Relaxed structures from a DFT study of the Al adatom on Al/Sc-terminated L12 Al3Sc(211)

They can include metastable forms and reference structures, such as a clean host or a free molecule. Learned potentials proposed many of the starting structures, and made any amorphous part.

The clean face (18 Al and 6 Sc atoms), relaxed in r2SCAN with the first 10 atoms held:
24
Lattice="5.7794 0 0 0 7.0783 0 0 0 24" pbc="T T F"
Al 1.445 4.719 6.5
Al 4.335 4.719 6.5
Al 0 2.359 7.334
Sc 2.89 2.359 7.334
Al 1.445 0 8.168
Al 4.335 0 8.168
Sc 0 4.719 9.002
Al 2.89 4.719 9.002
Al 1.445 2.359 9.837
Al 4.335 2.359 9.837
Sc 2.89 0.003 10.727
Al 0 7.075 10.652
Al 1.439 4.713 11.544
Al 4.34 4.713 11.544
Sc 0 2.331 12.318
Al 2.89 2.348 12.417
Al 1.462 0.017 13.232
Al 4.318 0.017 13.232
Al 0 4.644 14.115
Sc 2.89 4.755 14.08
Al 1.447 2.366 14.956
Al 4.333 2.366 14.956
Al 2.89 0.186 15.672
Sc 0 7.02 15.678

A slab (72 Al and 24 Sc atoms), relaxed in r2SCAN with the first 40 atoms held:
96
Lattice="11.5588 -7.0783 0 11.5588 7.0783 0 0 0 24" pbc="T T F"
Al 4.335 -2.36 6.5
Al 7.224 -2.36 6.5
Al 10.114 -2.36 6.5
Al 13.004 -2.36 6.5
Al 15.893 -2.359 6.5
Al 18.783 -2.359 6.5
Al 10.114 4.719 6.5
Al 13.004 4.719 6.5
Sc 8.669 -4.719 7.334
Al 11.559 -4.719 7.334
Sc 14.448 -4.719 7.334
Al 5.779 2.359 7.334
Sc 8.669 2.359 7.334
Al 11.559 2.359 7.334
Sc 14.448 2.359 7.334
Al 17.338 2.359 7.334
Al 1.445 0 8.168
Al 4.335 0 8.168
Al 7.224 0 8.168
Al 10.114 0 8.168
Al 13.004 0 8.168
Al 15.893 0 8.168
Al 18.783 0 8.168
Al 21.673 0 8.168
Sc 5.779 -2.36 9.002
Al 8.669 -2.36 9.002
Sc 11.559 -2.359 9.002
Al 14.448 -2.359 9.002
Sc 17.338 -2.359 9.002
Al 8.669 4.719 9.002
Sc 11.559 4.719 9.002
Al 14.448 4.719 9.002
Al 10.114 -4.719 9.837
Al 13.004 -4.719 9.837
Al 4.335 2.359 9.837
Al 7.224 2.359 9.837
Al 10.114 2.359 9.837
Al 13.004 2.359 9.837
Al 15.893 2.359 9.837
Al 18.783 2.359 9.837
Al 0 -0.001 10.652
Sc 2.89 0.004 10.732
Al 5.779 -0.001 10.652
Sc 8.669 0.004 10.732
Al 11.559 -0.001 10.652
Sc 14.448 0.004 10.732
Al 17.338 -0.001 10.652
Sc 20.228 0.004 10.732
Al 4.343 -2.362 11.548
Al 7.216 -2.362 11.548
Al 10.122 -2.362 11.548
Al 12.995 -2.362 11.548
Al 15.902 -2.362 11.548
Al 18.775 -2.362 11.548
Al 10.122 4.716 11.548
Al 12.995 4.716 11.548
Sc 11.559 -4.746 12.323
Sc 5.779 2.332 12.323
Sc 11.559 2.332 12.323
Sc 17.338 2.332 12.323
Al 8.669 -4.73 12.422
Al 14.448 -4.73 12.422
Al 8.669 2.348 12.422
Al 14.448 2.348 12.422
Al 1.465 0.017 13.239
Al 4.314 0.017 13.239
Al 7.244 0.017 13.239
Al 10.094 0.017 13.239
Al 13.024 0.017 13.239
Al 15.873 0.017 13.239
Al 18.803 0.017 13.239
Al 21.653 0.017 13.239
Al 5.779 -2.433 14.119
Al 11.559 -2.433 14.119
Al 17.338 -2.433 14.119
Sc 8.669 -2.322 14.089
Sc 14.448 -2.323 14.089
Al 11.559 4.645 14.119
Sc 8.669 4.756 14.089
Sc 14.448 4.756 14.089
Al 10.114 -4.714 14.965
Al 13.004 -4.714 14.965
Al 4.335 2.364 14.965
Al 7.224 2.364 14.965
Al 10.114 2.364 14.965
Al 13.004 2.364 14.965
Al 15.893 2.364 14.965
Al 18.783 2.364 14.965
Sc 5.779 -0.058 15.686
Sc 11.559 -0.058 15.686
Sc 17.338 -0.058 15.686
Al 2.89 0.182 15.679
Al 8.669 0.182 15.679
Al 14.448 0.182 15.679
Al 20.228 0.182 15.679
Sc 11.559 7.021 15.686

A slab (73 Al and 24 Sc atoms), relaxed in r2SCAN with the first 40 atoms held:
97
Lattice="11.5588 -7.0783 0 11.5588 7.0783 0 0 0 24" pbc="T T F"
Al 4.335 -2.36 6.5
Al 7.224 -2.36 6.5
Al 10.114 -2.36 6.5
Al 13.004 -2.36 6.5
Al 15.893 -2.359 6.5
Al 18.783 -2.359 6.5
Al 10.114 4.719 6.5
Al 13.004 4.719 6.5
Sc 8.669 -4.719 7.334
Al 11.559 -4.719 7.334
Sc 14.448 -4.719 7.334
Al 5.779 2.359 7.334
Sc 8.669 2.359 7.334
Al 11.559 2.359 7.334
Sc 14.448 2.359 7.334
Al 17.338 2.359 7.334
Al 1.445 0 8.168
Al 4.335 0 8.168
Al 7.224 0 8.168
Al 10.114 0 8.168
Al 13.004 0 8.168
Al 15.893 0 8.168
Al 18.783 0 8.168
Al 21.673 0 8.168
Sc 5.779 -2.36 9.002
Al 8.669 -2.36 9.002
Sc 11.559 -2.359 9.002
Al 14.448 -2.359 9.002
Sc 17.338 -2.359 9.002
Al 8.669 4.719 9.002
Sc 11.559 4.719 9.002
Al 14.448 4.719 9.002
Al 10.114 -4.719 9.837
Al 13.004 -4.719 9.837
Al 4.335 2.359 9.837
Al 7.224 2.359 9.837
Al 10.114 2.359 9.837
Al 13.004 2.359 9.837
Al 15.893 2.359 9.837
Al 18.783 2.359 9.837
Al 11.559 -7.069 10.666
Sc 2.892 0.002 10.74
Al 5.778 -0.008 10.654
Sc 8.662 0.006 10.725
Al 11.559 -0.008 10.664
Sc 14.456 0.006 10.725
Al 17.34 -0.008 10.654
Sc 20.226 0.002 10.741
Al 4.348 -2.365 11.547
Al 10.084 -2.375 11.507
Al 13.034 -2.375 11.507
Al 18.77 -2.364 11.548
Al 10.122 4.719 11.546
Al 12.995 4.719 11.546
Al 7.222 -2.371 11.558
Al 15.896 -2.371 11.558
Sc 5.788 2.319 12.321
Sc 11.559 2.349 12.325
Sc 17.329 2.319 12.321
Al 8.654 -4.732 12.426
Sc 11.559 -4.726 12.397
Al 14.464 -4.732 12.426
Al 8.666 2.347 12.415
Al 14.451 2.347 12.415
Al 7.251 0 13.245
Al 10.077 0.047 13.23
Al 13.041 0.047 13.23
Al 15.866 0 13.245
Al 1.466 -0.003 13.257
Al 4.322 0.002 13.252
Al 18.796 0.002 13.252
Al 21.652 -0.003 13.257
Al 11.559 -2.231 13.781
Al 5.793 -2.457 14.116
Al 17.325 -2.457 14.115
Sc 8.715 -2.339 14.149
Sc 14.402 -2.339 14.149
Sc 8.664 4.726 14.081
Al 11.559 4.652 14.141
Sc 14.454 4.726 14.081
Al 9.96 -4.811 14.964
Al 13.158 -4.811 14.964
Al 4.37 2.319 14.969
Al 7.224 2.346 14.97
Al 15.893 2.346 14.97
Al 18.747 2.319 14.97
Al 10.122 2.354 14.984
Al 12.995 2.354 14.984
Sc 5.808 -0.101 15.698
Sc 11.559 -0.125 15.688
Sc 17.31 -0.101 15.698
Al 2.926 0.087 15.697
Al 20.191 0.088 15.697
Al 8.674 0.185 15.702
Al 14.444 0.185 15.702
Sc 11.559 7.045 15.719
Al 11.56 -3.126 16.198

A slab (73 Al and 24 Sc atoms), relaxed in r2SCAN with the first 40 atoms held:
97
Lattice="11.5588 -7.0783 0 11.5588 7.0783 0 0 0 24" pbc="T T F"
Al 4.335 -2.36 6.5
Al 7.224 -2.36 6.5
Al 10.114 -2.36 6.5
Al 13.004 -2.36 6.5
Al 15.893 -2.359 6.5
Al 18.783 -2.359 6.5
Al 10.114 4.719 6.5
Al 13.004 4.719 6.5
Sc 8.669 -4.719 7.334
Al 11.559 -4.719 7.334
Sc 14.448 -4.719 7.334
Al 5.779 2.359 7.334
Sc 8.669 2.359 7.334
Al 11.559 2.359 7.334
Sc 14.448 2.359 7.334
Al 17.338 2.359 7.334
Al 1.445 0 8.168
Al 4.335 0 8.168
Al 7.224 0 8.168
Al 10.114 0 8.168
Al 13.004 0 8.168
Al 15.893 0 8.168
Al 18.783 0 8.168
Al 21.673 0 8.168
Sc 5.779 -2.36 9.002
Al 8.669 -2.36 9.002
Sc 11.559 -2.359 9.002
Al 14.448 -2.359 9.002
Sc 17.338 -2.359 9.002
Al 8.669 4.719 9.002
Sc 11.559 4.719 9.002
Al 14.448 4.719 9.002
Al 10.114 -4.719 9.837
Al 13.004 -4.719 9.837
Al 4.335 2.359 9.837
Al 7.224 2.359 9.837
Al 10.114 2.359 9.837
Al 13.004 2.359 9.837
Al 15.893 2.359 9.837
Al 18.783 2.359 9.837
Al 5.778 -0.002 10.648
Al 11.556 0 10.65
Al 17.342 0.002 10.649
Al 11.56 -7.073 10.658
Sc 2.889 0 10.74
Sc 8.665 0.005 10.734
Sc 14.448 0.003 10.737
Sc 20.232 0.008 10.736
Al 10.11 -2.367 11.538
Al 12.991 -2.366 11.527
Al 15.911 -2.366 11.514
Al 18.784 -2.362 11.541
Al 10.127 4.72 11.548
Al 4.345 -2.367 11.559
Al 7.215 -2.364 11.55
Al 12.994 4.714 11.56
Sc 5.779 2.332 12.314
Sc 11.558 2.332 12.329
Sc 17.338 2.329 12.339
Al 14.452 -4.752 12.423
Al 8.672 -4.726 12.427
Sc 11.57 -4.73 12.361
Al 14.449 2.345 12.437
Al 8.665 2.351 12.419
Al 1.462 0 13.242
Al 4.329 0 13.237
Al 7.235 0.018 13.238
Al 10.09 0.024 13.238
Al 13.018 0.02 13.237
Al 15.883 0.012 13.239
Al 18.816 0.024 13.242
Al 21.666 0.023 13.249
Al 11.539 -2.372 14.037
Sc 14.478 -2.358 13.987
Al 5.781 -2.443 14.131
Al 17.357 -2.432 14.085
Sc 8.666 -2.317 14.099
Al 11.558 4.643 14.137
Sc 14.453 4.742 14.113
Sc 8.674 4.762 14.085
Al 4.366 2.354 14.949
Al 10.13 -4.711 14.982
Al 13.047 -4.7 15.05
Al 13.019 2.347 15
Al 15.883 2.339 15.011
Al 7.212 2.379 14.964
Al 10.101 2.382 14.966
Al 18.786 2.362 14.986
Sc 5.779 -0.064 15.694
Sc 17.354 -0.083 15.682
Sc 11.498 -0.036 15.72
Al 14.416 0.079 15.674
Al 2.902 0.169 15.672
Al 8.63 0.206 15.677
Al 20.237 0.181 15.69
Sc 11.571 7.027 15.703
Al 12.867 -2.379 16.405

A slab (73 Al and 24 Sc atoms), relaxed in r2SCAN with the first 40 atoms held:
97
Lattice="11.5588 -7.0783 0 11.5588 7.0783 0 0 0 24" pbc="T T F"
Al 4.335 -2.36 6.5
Al 7.224 -2.36 6.5
Al 10.114 -2.36 6.5
Al 13.004 -2.36 6.5
Al 15.893 -2.359 6.5
Al 18.783 -2.359 6.5
Al 10.114 4.719 6.5
Al 13.004 4.719 6.5
Sc 8.669 -4.719 7.334
Al 11.559 -4.719 7.334
Sc 14.448 -4.719 7.334
Al 5.779 2.359 7.334
Sc 8.669 2.359 7.334
Al 11.559 2.359 7.334
Sc 14.448 2.359 7.334
Al 17.338 2.359 7.334
Al 1.445 0 8.168
Al 4.335 0 8.168
Al 7.224 0 8.168
Al 10.114 0 8.168
Al 13.004 0 8.168
Al 15.893 0 8.168
Al 18.783 0 8.168
Al 21.673 0 8.168
Sc 5.779 -2.36 9.002
Al 8.669 -2.36 9.002
Sc 11.559 -2.359 9.002
Al 14.448 -2.359 9.002
Sc 17.338 -2.359 9.002
Al 8.669 4.719 9.002
Sc 11.559 4.719 9.002
Al 14.448 4.719 9.002
Al 10.114 -4.719 9.837
Al 13.004 -4.719 9.837
Al 4.335 2.359 9.837
Al 7.224 2.359 9.837
Al 10.114 2.359 9.837
Al 13.004 2.359 9.837
Al 15.893 2.359 9.837
Al 18.783 2.359 9.837
Al 5.785 0 10.649
Al 23.112 0 10.649
Sc 2.89 0 10.732
Sc 8.671 0.001 10.73
Al 11.559 -0.003 10.655
Sc 14.449 0.006 10.733
Al 17.338 -0.003 10.655
Sc 20.226 0.001 10.73
Al 4.348 -2.368 11.543
Al 7.216 -2.362 11.549
Al 10.121 -2.362 11.544
Al 13 -2.361 11.546
Al 15.897 -2.361 11.546
Al 18.776 -2.363 11.544
Al 10.122 4.716 11.549
Al 12.991 4.71 11.543
Sc 11.556 -4.745 12.325
Sc 5.782 2.333 12.325
Sc 11.558 2.329 12.33
Sc 17.339 2.329 12.33
Al 8.668 -4.731 12.417
Al 14.449 -4.718 12.396
Al 8.67 2.347 12.417
Al 14.449 2.344 12.418
Al 1.428 -0.013 13.207
Al 4.352 -0.014 13.207
Al 7.244 0.014 13.239
Al 10.09 0.018 13.24
Al 13.028 0.013 13.246
Al 15.869 0.013 13.246
Al 18.807 0.018 13.24
Al 21.653 0.014 13.239
Al 5.782 -2.434 14.144
Al 11.545 -2.41 14.085
Al 17.352 -2.411 14.085
Sc 8.665 -2.327 14.085
Sc 14.448 -2.334 14.128
Al 11.556 4.644 14.144
Sc 14.449 4.731 14.061
Sc 8.673 4.752 14.085
Al 12.942 -4.7 14.899
Al 4.396 2.378 14.899
Al 10.093 -4.712 14.953
Al 7.245 2.366 14.953
Al 10.112 2.358 14.971
Al 13.005 2.354 14.972
Al 15.892 2.354 14.972
Al 18.786 2.358 14.971
Al 2.89 0.096 15.555
Sc 11.555 -0.063 15.691
Sc 17.342 -0.063 15.691
Sc 5.767 -0.021 15.703
Al 8.664 0.172 15.683
Al 14.449 0.179 15.691
Al 20.233 0.172 15.683
Sc 11.571 7.057 15.703
Al 14.449 -4.811 17.09

A slab (73 Al and 24 Sc atoms), relaxed in r2SCAN with the first 40 atoms held:
97
Lattice="11.5588 -7.0783 0 11.5588 7.0783 0 0 0 24" pbc="T T F"
Al 4.335 -2.36 6.5
Al 7.224 -2.36 6.5
Al 10.114 -2.36 6.5
Al 13.004 -2.36 6.5
Al 15.893 -2.359 6.5
Al 18.783 -2.359 6.5
Al 10.114 4.719 6.5
Al 13.004 4.719 6.5
Sc 8.669 -4.719 7.334
Al 11.559 -4.719 7.334
Sc 14.448 -4.719 7.334
Al 5.779 2.359 7.334
Sc 8.669 2.359 7.334
Al 11.559 2.359 7.334
Sc 14.448 2.359 7.334
Al 17.338 2.359 7.334
Al 1.445 0 8.168
Al 4.335 0 8.168
Al 7.224 0 8.168
Al 10.114 0 8.168
Al 13.004 0 8.168
Al 15.893 0 8.168
Al 18.783 0 8.168
Al 21.673 0 8.168
Sc 5.779 -2.36 9.002
Al 8.669 -2.36 9.002
Sc 11.559 -2.359 9.002
Al 14.448 -2.359 9.002
Sc 17.338 -2.359 9.002
Al 8.669 4.719 9.002
Sc 11.559 4.719 9.002
Al 14.448 4.719 9.002
Al 10.114 -4.719 9.837
Al 13.004 -4.719 9.837
Al 4.335 2.359 9.837
Al 7.224 2.359 9.837
Al 10.114 2.359 9.837
Al 13.004 2.359 9.837
Al 15.893 2.359 9.837
Al 18.783 2.359 9.837
Al 11.559 -7.069 10.666
Sc 2.892 0.003 10.74
Al 5.778 -0.008 10.654
Sc 8.662 0.006 10.725
Al 11.559 -0.007 10.664
Sc 14.455 0.006 10.725
Al 17.34 -0.008 10.654
Sc 20.225 0.003 10.74
Al 4.348 -2.364 11.547
Al 10.083 -2.375 11.508
Al 13.034 -2.375 11.508
Al 18.77 -2.364 11.548
Al 10.122 4.719 11.546
Al 12.995 4.719 11.546
Al 7.222 -2.371 11.559
Al 15.895 -2.371 11.559
Sc 5.788 2.319 12.321
Sc 11.559 2.349 12.325
Sc 17.33 2.319 12.321
Al 8.654 -4.732 12.426
Sc 11.559 -4.726 12.397
Al 14.463 -4.732 12.426
Al 8.666 2.347 12.414
Al 14.452 2.347 12.414
Al 7.251 0 13.244
Al 10.076 0.048 13.231
Al 13.041 0.047 13.231
Al 15.866 0 13.245
Al 1.466 -0.003 13.257
Al 4.322 0.002 13.252
Al 18.796 0.002 13.252
Al 21.652 -0.003 13.257
Al 11.559 -2.231 13.782
Al 5.793 -2.456 14.115
Al 17.324 -2.456 14.115
Sc 8.663 4.726 14.081
Al 11.559 4.653 14.14
Sc 14.454 4.726 14.08
Sc 8.716 -2.338 14.15
Sc 14.401 -2.338 14.15
Al 9.962 -4.81 14.965
Al 13.156 -4.81 14.965
Al 4.369 2.32 14.969
Al 7.224 2.346 14.97
Al 15.893 2.346 14.97
Al 18.749 2.32 14.969
Al 10.122 2.354 14.983
Al 12.996 2.354 14.983
Sc 5.807 -0.1 15.697
Sc 11.559 -0.122 15.687
Sc 17.31 -0.1 15.697
Al 2.925 0.089 15.696
Al 20.192 0.089 15.696
Al 8.673 0.186 15.702
Al 14.444 0.186 15.702
Sc 11.559 7.045 15.719
Al 11.56 -3.124 16.201
